Relaxed structures from a DFT study of randomly placed Ni atoms on Al sites in Ni2Al3 (P-3m1); 12.0 per 100 lattice sites, or 20% of the Al sites

They can include metastable forms, forms that only their symmetry keeps from distorting, and reference structures, such as a clean host or a free molecule. Many lattices were held, and may come from another functional. Learned potentials proposed many of the starting structures, and made any amorphous part.

A periodic cell (96 Al and 104 Ni atoms), relaxed in PBEsol with the lattice free:
200
Lattice="-5.9229 10.2667 4.8411 11.8628 6.8478 0.014 -1.9748 3.3905 -14.4557" pbc="T T T"
Ni 1.976 5.645 -13.754
Ni 7.912 9.116 -13.749
Ni 3.925 11.386 -12.752
Al -0.125 4.531 -12.708
Al 6.065 7.747 -12.691
Al 1.966 8.043 -12.74
Ni 7.875 11.436 -12.71
Al -2.063 7.874 -12.642
Al 5.894 12.515 -11.469
Ni -2.019 5.66 -11.356
Al 1.985 5.658 -11.395
Ni -3.987 9.087 -11.379
Al 4.02 9.261 -11.399
Al 8.005 9.309 -11.355
Al 2.101 12.636 -11.356
Al -0.067 9.219 -11.3
Al -1.882 12.42 -11.258
Ni 0.119 11.433 -10.376
Ni -0.029 4.525 -10.335
Ni 1.996 8.003 -10.346
Ni 5.965 8.028 -10.343
Ni -1.953 8.068 -10.305
Ni -3.865 11.358 -10.299
Ni 3.99 11.43 -10.308
Ni 7.907 11.449 -10.311
Ni -1.958 14.784 -10.321
Ni 2.003 14.786 -10.26
Ni 5.909 14.799 -10.337
Ni 3.906 18.163 -10.322
Al -3.897 6.89 -9.95
Al -5.889 10.269 -9.994
Al -0.042 6.83 -9.826
Al 4.007 6.83 -9.843
Al -4.005 13.629 -9.759
Ni 9.874 10.243 -9.681
Ni -1.899 10.301 -9.578
Al 2.02 10.259 -9.579
Al 5.963 10.271 -9.598
Ni 0.009 13.667 -9.612
Ni 1.942 17.09 -9.603
Al 3.99 13.686 -9.506
Ni 1.967 5.724 -9.031
Ni -0.045 15.949 -9.028
Ni -1.971 5.685 -8.946
Ni -3.913 9.147 -8.949
Ni 0.049 9.11 -8.896
Ni 3.981 9.091 -8.941
Ni 7.921 9.073 -8.925
Ni -5.971 12.481 -8.896
Ni -2.002 12.576 -8.866
Ni 2.01 12.562 -8.895
Ni 6.009 12.566 -8.944
Ni 3.985 15.962 -8.923
Al -0.01 11.498 -7.983
Al 6.041 14.871 -7.953
Al 0.096 4.638 -7.897
Al 3.816 4.677 -7.863
Al 1.979 7.832 -7.883
Al 5.915 7.933 -7.911
Al -1.961 8.011 -7.945
Al -3.952 11.394 -7.938
Al 4.001 11.387 -7.925
Al 7.994 11.35 -7.946
Al -1.786 14.809 -7.876
Al 1.818 14.962 -7.899
Al 3.862 18.141 -7.94
Al -0.011 2.28 -6.511
Al -1.981 5.698 -6.521
Ni 1.979 5.699 -6.519
Al 7.915 9.07 -6.503
Al -0.036 9.216 -6.491
Al 3.981 9.154 -6.498
Al -6.025 12.45 -6.461
Al 2.082 12.582 -6.485
Al 5.93 12.588 -6.495
Ni 0.03 15.941 -6.481
Al 4.054 15.858 -6.455
Al -3.912 9.173 -6.447
Al -1.991 12.436 -6.444
Ni -0.029 4.517 -5.49
Ni 4.01 4.507 -5.472
Ni -1.956 7.986 -5.516
Ni 1.998 8.038 -5.499
Ni 5.959 7.952 -5.486
Ni 9.866 7.955 -5.51
Ni -3.991 11.398 -5.512
Ni 0.029 11.435 -5.519
Ni 4.01 11.403 -5.491
Ni 7.926 11.379 -5.526
Ni -1.964 14.79 -5.478
Ni 2.027 14.793 -5.503
Ni 6.008 14.813 -5.505
Ni 3.904 18.193 -5.525
Al 0.072 6.815 -4.978
Al 3.93 6.801 -5.045
Al 1.987 3.438 -4.908
Ni -1.992 10.273 -4.782
Al 2.015 10.288 -4.756
Al -3.96 13.682 -4.823
Al 0.037 13.731 -4.762
Ni 3.996 13.696 -4.754
Al 1.933 17.038 -4.849
Ni 5.903 17.101 -4.758
Al -3.9 6.794 -4.678
Al 5.979 10.236 -4.676
Al 7.913 6.761 -4.635
Al 9.856 10.266 -4.637
Ni 0.019 2.244 -4.099
Ni -1.905 5.723 -4.113
Ni 2.014 5.689 -4.086
Ni 5.904 5.683 -4.145
Ni -3.986 9.087 -4.07
Ni 0.032 9.114 -4.096
Ni 3.977 9.1 -4.059
Ni 7.912 9.06 -4.092
Ni 1.997 12.547 -4.089
Ni 6.007 12.51 -4.121
Ni -5.92 12.572 -4.068
Ni -1.978 12.582 -4.067
Ni -0.03 15.968 -4.068
Ni 3.934 15.965 -4.072
Al 0.051 4.589 -3.086
Al 5.856 7.82 -3.052
Al 9.905 7.918 -3.065
Al 2 7.951 -3.113
Al -1.918 8.076 -3.111
Al -3.938 11.34 -3.131
Al -0.079 11.356 -3.132
Ni 7.895 11.405 -3.079
Al 4.056 11.606 -3.075
Al 5.817 14.699 -3.091
Ni 2.009 14.777 -3.089
Al 4.024 18.242 -3.135
Al 4.02 4.627 -3.05
Al -0.046 2.304 -1.694
Al -2.085 5.619 -1.748
Ni 5.929 5.688 -1.712
Al -3.999 9.047 -1.7
Al 7.828 9.246 -1.742
Ni 6.005 12.445 -1.709
Al -1.942 12.553 -1.666
Al 1.94 12.617 -1.703
Al 0.183 15.82 -1.717
Al 3.792 15.881 -1.695
Al 2.011 5.723 -1.642
Al 0.106 9.137 -1.633
Al 3.934 9.192 -1.621
Ni -0.057 4.534 -0.65
Ni 3.923 4.589 -0.672
Ni -1.979 7.953 -0.682
Ni 1.982 7.952 -0.707
Ni 5.929 7.964 -0.692
Ni 9.822 7.972 -0.677
Ni -3.946 11.374 -0.684
Ni 0.039 11.39 -0.68
Ni 3.929 11.499 -0.691
Ni 5.829 14.719 -0.66
Ni 7.897 11.386 -0.643
Ni 2.011 14.756 -0.573
Ni 5.875 10.29 -0.183
Al 1.953 3.422 0.043
Al -1.95 10.239 -0.005
Ni 2.044 10.23 0.019
Al 7.86 13.629 -0.007
Al 5.926 17.062 -0.044
Al -0.024 6.819 0.053
Ni 3.981 6.871 0.076
Al 0.036 13.656 0.229
Al 7.887 6.9 0.348
Al 9.797 10.216 0.274
Al 3.919 13.642 0.488
Ni 7.768 9.181 0.635
Ni -0.05 2.231 0.691
Ni -2.014 5.686 0.678
Ni 5.909 5.695 0.689
Ni -3.938 9.082 0.65
Ni 4.023 9.149 0.734
Ni 1.961 12.445 0.716
Ni -1.995 12.514 0.75
Ni 5.931 12.482 0.702
Ni 3.998 15.947 0.746
Ni 1.947 5.703 0.758
Ni 0.01 9.086 0.772
Al 2.107 8.051 1.65
Al 0.06 11.314 1.746
Ni 3.955 11.364 1.708
Al -2.105 7.938 1.807
Al -3.969 11.238 1.776
Ni 7.91 11.436 1.759
Ni 1.894 14.807 1.819
Al 6.107 14.91 1.8
Ni -3.938 9.107 3.14
Al 5.808 12.44 3.063
Al -1.993 12.546 3.131
Al 2.218 12.646 3.075
Al 3.824 15.775 3.128
Ni -3.982 11.428 4.171
Ni 1.906 14.922 4.231
Al -0.025 13.706 4.726
Al 5.921 17.065 4.69

A periodic cell (96 Al and 104 Ni atoms), relaxed in PBEsol with the lattice free:
200
Lattice="3.954 -6.8304 9.646 -11.8754 -6.8557 -0.0125 5.9023 -10.2395 -9.6299" pbc="T T T"
Ni -5.958 -17.079 -9.614
Ni -1.999 -14.817 -8.955
Ni 3.914 -11.362 -8.934
Al -1.908 -12.556 -7.971
Ni -3.999 -15.986 -7.939
Al 2.03 -12.489 -7.899
Ni 4.014 -9.192 -7.89
Al -3.86 -18.146 -6.579
Al -5.876 -15.052 -6.524
Al -2.187 -14.856 -6.547
Al 1.999 -14.813 -6.526
Al 0.006 -11.411 -6.527
Ni 3.963 -11.31 -6.509
Ni -5.98 -12.602 -5.554
Ni -2.011 -12.563 -5.551
Ni -3.925 -15.999 -5.464
Ni -0.057 -15.95 -5.545
Ni 1.962 -12.541 -5.517
Ni 5.959 -12.476 -5.513
Ni 0.017 -9.138 -5.51
Ni 3.961 -9.125 -5.456
Al -1.999 -10.214 -5.053
Al 3.974 -13.6 -4.885
Al 1.983 -10.277 -4.878
Al 3.928 -6.828 -4.864
Ni -5.94 -17.083 -4.849
Ni -4.009 -13.688 -4.809
Al -0.02 -13.666 -4.8
Al -1.978 -17.162 -4.588
Ni 0.051 -18.185 -4.165
Ni -3.953 -11.354 -4.195
Ni -2.002 -7.996 -4.175
Ni 1.915 -7.973 -4.194
Ni -3.991 -18.23 -4.131
Ni -6.009 -14.801 -4.09
Ni -2.004 -14.811 -4.113
Ni 2.004 -14.803 -4.123
Ni 5.928 -14.785 -4.08
Ni -7.966 -11.432 -4.105
Ni -0.053 -11.358 -4.114
Ni 3.971 -11.32 -4.085
Al -7.92 -9.154 -3.158
Ni -2.001 -19.45 -3.078
Al 4.051 -16.113 -3.085
Al -4.07 -15.909 -3.142
Al 0.038 -15.946 -3.12
Al -5.794 -12.451 -3.14
Al -2.188 -12.51 -3.108
Al 1.986 -12.489 -3.12
Al 5.936 -12.429 -3.116
Al -3.862 -9.196 -3.056
Al -2.057 -5.846 -3.077
Al 1.953 -5.835 -3.075
Al 3.802 -9.005 -3.038
Al -0.036 -8.936 -3.04
Al -0.072 -18.384 -1.796
Ni -1.997 -21.662 -1.685
Al -3.813 -18.279 -1.747
Ni 3.873 -18.296 -1.701
Al -1.993 -14.873 -1.713
Al -5.972 -14.792 -1.689
Al 2.008 -14.782 -1.743
Al 5.933 -14.737 -1.696
Al -7.894 -11.376 -1.695
Ni -4.013 -11.371 -1.71
Al -0.019 -11.401 -1.734
Al 3.96 -11.353 -1.669
Al -5.997 -8.075 -1.692
Ni -2.016 -7.98 -1.746
Ni 1.9 -7.942 -1.671
Al -0.026 -4.629 -1.669
Ni -1.975 -19.415 -0.658
Ni 1.915 -19.379 -0.693
Ni -3.977 -15.973 -0.726
Ni -0.027 -15.998 -0.711
Ni 3.973 -15.938 -0.696
Ni 7.913 -15.947 -0.667
Ni -2.025 -12.563 -0.706
Ni -5.941 -12.502 -0.684
Ni 1.962 -12.503 -0.694
Ni 5.967 -12.469 -0.687
Ni -7.942 -9.126 -0.712
Ni -4.048 -9.126 -0.672
Ni -0.039 -9.109 -0.671
Ni -6.001 -5.74 -0.721
Ni -2.011 -5.68 -0.7
Ni 1.942 -5.662 -0.664
Ni 0.022 -2.308 -0.669
Ni 3.945 -9.106 -0.635
Al -2.062 -10.25 -0.306
Al 1.999 -17.123 -0.193
Al -3.967 -6.841 -0.187
Ni -0.039 -6.848 -0.099
Al 3.897 -6.826 -0.133
Al -3.953 -20.566 0.025
Al 5.916 -17.057 0.013
Al -0.026 -13.672 -0.037
Al 3.965 -13.636 0.001
Al 1.936 -10.191 -0.017
Al -1.976 -3.427 0.01
Al -0.044 -20.579 0.076
Al -3.982 -13.683 0.054
Ni -5.971 -10.25 0.087
Al -5.929 -17.053 0.153
Al -2.009 -17.096 0.179
Al -9.89 -10.262 0.16
Al -7.961 -6.896 0.298
Ni 1.969 -14.822 0.608
Ni -2.03 -8 0.597
Ni -2.007 -21.699 0.726
Ni -3.976 -18.26 0.695
Ni 0.006 -18.244 0.697
Ni 3.958 -18.221 0.714
Ni -5.972 -14.761 0.693
Ni -1.983 -14.818 0.694
Ni 5.921 -14.8 0.703
Ni -7.926 -11.409 0.684
Ni -3.993 -11.377 0.715
Ni -0.061 -11.365 0.691
Ni 3.911 -11.354 0.732
Ni -9.95 -8.013 0.708
Ni -5.915 -7.972 0.699
Ni -3.947 -4.561 0.704
Ni 1.917 -7.92 0.754
Ni -0.008 -4.589 0.751
Al -2.035 -19.468 1.721
Ni -4.049 -15.922 1.722
Al 0.155 -15.905 1.743
Al 1.935 -12.67 1.748
Al -1.988 -12.544 1.717
Al 5.913 -12.517 1.74
Ni -7.911 -9.185 1.705
Al -3.874 -9.044 1.736
Al -0.193 -8.965 1.721
Al -1.916 -5.899 1.717
Al -5.904 -5.601 1.678
Al 3.793 -15.884 1.756
Al -6.087 -12.528 1.784
Al 3.985 -8.949 1.795
Al 2.072 -5.673 1.767
Al -0.102 -2.14 1.759
Al 6.049 -14.905 3.044
Al -6.081 -8.027 3.047
Al -0.101 -18.313 3.116
Al -3.881 -18.077 3.098
Al -2.107 -15.021 3.067
Ni -5.929 -14.788 3.09
Ni 1.939 -14.813 3.087
Al -3.988 -11.377 3.108
Ni -7.948 -11.349 3.089
Al -0.019 -11.322 3.106
Al 3.885 -11.326 3.115
Ni -2.021 -7.976 3.115
Al 0.014 -4.578 3.144
Al 1.823 -7.955 3.18
Ni -0.089 -15.999 4.128
Ni -4.047 -15.934 4.137
Ni -2.013 -12.546 4.113
Ni 1.934 -12.475 4.144
Ni 5.917 -12.515 4.12
Ni -7.899 -9.156 4.121
Ni -4.016 -9.138 4.109
Ni -0.058 -9.109 4.15
Ni -1.941 -5.683 4.131
Ni -5.933 -12.438 4.169
Ni 3.89 -9.103 4.163
Ni 1.957 -5.679 4.158
Al -7.877 -13.642 4.477
Al -0.006 -13.716 4.601
Al 3.89 -13.685 4.568
Al -4.019 -13.684 4.726
Al -3.919 -6.857 4.69
Ni -2.045 -17.135 4.805
Al -9.852 -10.253 4.806
Al 5.883 -10.226 4.752
Ni -0.014 -6.843 4.844
Al -2.037 -10.243 4.858
Al 1.924 -10.229 4.935
Al -5.954 -10.211 5.069
Ni -1.985 -14.859 5.51
Ni -5.988 -14.8 5.541
Ni -7.93 -11.424 5.51
Ni -3.974 -11.428 5.529
Ni -0.045 -11.415 5.531
Ni 3.931 -11.431 5.548
Ni -2.025 -7.997 5.495
Ni 2.018 -7.915 5.582
Al -1.975 -12.627 6.506
Ni -3.908 -9.097 6.549
Al -6.056 -12.522 6.59
Al 3.965 -9.135 6.55
Al -0.068 -8.877 6.56
Al 2.054 -5.651 6.571
Al -3.886 -11.287 7.9
Al -0.122 -11.286 7.942
Al -5.976 -14.815 7.968
Al 2.077 -7.95 7.986
Ni -5.914 -12.576 8.953
Ni 0.002 -9.086 8.958
Ni -1.982 -10.244 9.576

A periodic cell (96 Al and 104 Ni atoms), relaxed in PBEsol with the lattice free:
200
Lattice="3.9552 -6.8453 9.648 9.8663 -3.4086 -9.629 9.8684 10.2394 4.8119" pbc="T T T"
Al 11.609 -2.283 -7.88
Ni 9.822 -1.138 -6.531
Ni 7.883 -2.287 -5.527
Ni 11.782 -2.249 -5.482
Ni 13.856 1.163 -5.488
Al 13.778 -3.384 -4.803
Al 7.904 -0.05 -4.771
Al 15.804 0.042 -4.809
Al 11.853 0.058 -4.753
Ni 11.86 -6.786 -4.68
Al 13.836 3.366 -4.619
Al 9.833 -3.387 -4.539
Ni 5.851 -1.052 -4.154
Ni 13.82 -1.085 -4.179
Ni 11.77 2.329 -4.163
Ni 11.846 -4.52 -4.107
Ni 9.904 -1.088 -4.111
Ni 15.854 2.293 -4.115
Ni 17.775 5.725 -4.113
Al 19.716 4.648 -3.152
Ni 13.754 -5.777 -3.075
Ni 9.891 -5.748 -3.095
Ni 7.882 -2.256 -3.12
Ni 13.858 1.113 -3.082
Al 9.766 1.27 -3.057
Al 15.836 4.645 -3.14
Al 11.985 -2.185 -3.028
Al 15.659 -2.205 -3.035
Al 11.79 -4.686 -1.783
Al 8.033 -4.449 -1.788
Al 5.958 -1.323 -1.806
Al 9.751 -1.264 -1.759
Ni 13.824 -1.088 -1.754
Al 12.021 2.237 -1.791
Al 15.719 2.25 -1.753
Ni 7.881 2.295 -1.709
Al 13.837 5.646 -1.708
Al 17.777 5.706 -1.68
Ni 13.804 -5.775 -0.673
Ni 9.842 -5.687 -0.717
Ni 11.775 -2.354 -0.674
Ni 3.955 -2.266 -0.692
Ni 15.84 -2.335 -0.657
Ni 5.889 1.139 -0.691
Ni 9.886 1.125 -0.706
Ni 17.803 1.136 -0.692
Ni 11.882 4.53 -0.693
Ni 15.8 4.579 -0.693
Ni 19.754 4.59 -0.687
Ni 7.893 -2.316 -0.636
Ni 13.843 1.125 -0.649
Al 13.813 -3.41 -0.28
Al 9.841 3.445 -0.321
Al 11.856 -0.058 -0.226
Al 3.891 0.006 -0.209
Al 7.888 0.037 -0.133
Al 15.801 -0.044 -0.129
Al 11.75 -6.853 -0.007
Al 5.895 3.391 0.033
Al 5.905 -3.432 0.064
Al 13.827 3.394 0.08
Al 17.785 3.414 0.056
Al 15.814 -6.825 0.157
Al 9.884 -3.496 0.265
Al 17.737 -3.456 0.262
Al 15.801 6.907 0.294
Ni 13.782 -7.964 0.631
Ni 13.815 -1.157 0.61
Ni 7.854 -4.593 0.7
Ni 11.915 -4.573 0.668
Ni 15.706 -4.548 0.675
Ni 9.872 -1.156 0.684
Ni 1.944 -1.087 0.715
Ni 5.904 -1.108 0.673
Ni 3.925 2.226 0.674
Ni 15.809 2.233 0.7
Ni 7.928 2.301 0.724
Ni 11.807 2.252 0.681
Ni 19.739 2.284 0.709
Ni 9.864 5.678 0.71
Ni 13.804 5.717 0.684
Ni 17.746 5.66 0.68
Ni 17.778 -1.139 0.751
Al 11.964 -9.107 1.723
Ni 9.861 -5.739 1.689
Ni 17.814 -5.681 1.749
Al 7.85 -2.291 1.723
Al 3.939 -2.224 1.696
Al 5.933 1.143 1.719
Al 9.883 1.087 1.684
Al 15.798 4.53 1.723
Al 11.829 4.558 1.678
Ni 13.764 8.042 1.73
Al 13.777 -5.797 1.773
Al 12.012 -2.206 1.768
Al 15.631 -2.198 1.783
Al 13.757 0.962 1.763
Al 17.857 1.172 1.755
Al 21.719 1.434 1.776
Al 7.802 4.62 1.759
Al 15.961 -4.634 3.043
Al 3.906 2.395 3.042
Al 9.795 -7.802 3.085
Al 8.023 -4.722 3.094
Al 11.634 -4.631 3.052
Al 9.824 -1.206 3.119
Ni 13.816 -1.152 3.104
Al 17.876 -1.171 3.14
Al 5.919 -1.144 3.131
Al 7.969 2.29 3.149
Al 11.751 2.329 3.134
Al 15.801 2.269 3.1
Ni 19.741 2.304 3.129
Ni 5.885 5.63 3.073
Al 9.885 5.728 3.097
Al 13.822 5.801 3.066
Ni 11.813 9.088 3.1
Al 1.971 -1.196 3.16
Ni 13.809 -5.727 4.145
Ni 3.962 -2.283 4.139
Ni 7.845 -2.344 4.115
Ni 15.879 -2.335 4.147
Ni 19.754 -2.337 4.128
Ni 5.935 1.134 4.138
Ni 9.846 1.096 4.121
Ni 17.794 1.112 4.14
Ni 21.695 1.146 4.122
Ni 13.817 1.162 4.144
Ni 7.926 4.558 4.141
Ni 11.849 4.581 4.09
Ni 15.815 4.557 4.119
Ni 9.886 7.977 4.102
Ni 9.865 -5.686 4.238
Ni 5.927 -5.614 4.158
Ni 11.77 -2.338 4.159
Al 13.821 -3.386 4.491
Al 15.762 -0.057 4.589
Al 11.893 -0.042 4.618
Ni 7.831 -6.892 4.72
Ni 19.767 -0.033 4.713
Al 7.905 6.832 4.737
Ni 9.887 3.402 4.843
Al 13.825 3.42 4.775
Al 17.821 3.386 4.841
Al 11.852 6.879 4.769
Al 7.887 -0.087 5.043
Al 9.797 -3.386 5.097
Al 5.941 -3.385 5.237
Ni 7.88 -4.68 5.534
Ni 3.977 -4.59 5.512
Ni 11.862 -4.543 5.464
Ni 13.808 -1.151 5.486
Ni 5.84 -1.093 5.504
Ni 9.958 -1.102 5.526
Ni 17.763 -1.134 5.54
Ni 11.895 2.224 5.526
Ni 15.796 2.234 5.469
Ni 19.723 2.156 5.545
Ni 7.896 2.251 5.538
Ni 9.902 5.719 5.524
Ni 13.797 5.68 5.538
Ni 7.893 -2.286 6.514
Al 9.932 1.214 6.509
Al 8.026 4.511 6.533
Al 11.774 4.473 6.482
Al 5.887 -5.852 6.616
Al 9.967 -5.686 6.617
Al 12.043 -2.363 6.635
Al 15.64 -2.202 6.578
Al 13.995 1.037 6.616
Al 17.638 1.119 6.565
Al 15.753 4.389 6.584
Al 5.966 -1.345 7.833
Ni 3.956 -4.562 7.897
Al 7.864 -4.377 7.881
Al 9.724 -1.217 7.867
Ni 13.81 -1.136 7.945
Al 7.919 2.206 7.958
Al 11.898 2.267 7.951
Ni 15.842 2.274 7.979
Al 13.756 5.739 7.954
Al 9.984 5.785 7.972
Ni 17.813 1.092 8.949
Ni 5.899 -5.655 8.971
Ni 7.88 -2.262 9.001
Ni 11.783 -2.299 8.996
Ni 9.872 1.104 8.953
Ni 13.819 1.146 8.975
Ni 11.864 4.552 8.958
Al 11.897 -0.035 9.53
Al 15.767 -0.002 9.507
Al 13.877 3.377 9.612
Al 9.911 3.387 9.684
Ni 9.875 -1.166 10.291
Ni 11.892 2.249 10.371
Ni 15.802 2.208 10.37
Al 9.983 0.985 11.394
Ni 13.887 1.135 11.38
Al 11.973 2.343 12.746
Ni 13.817 3.433 14.304
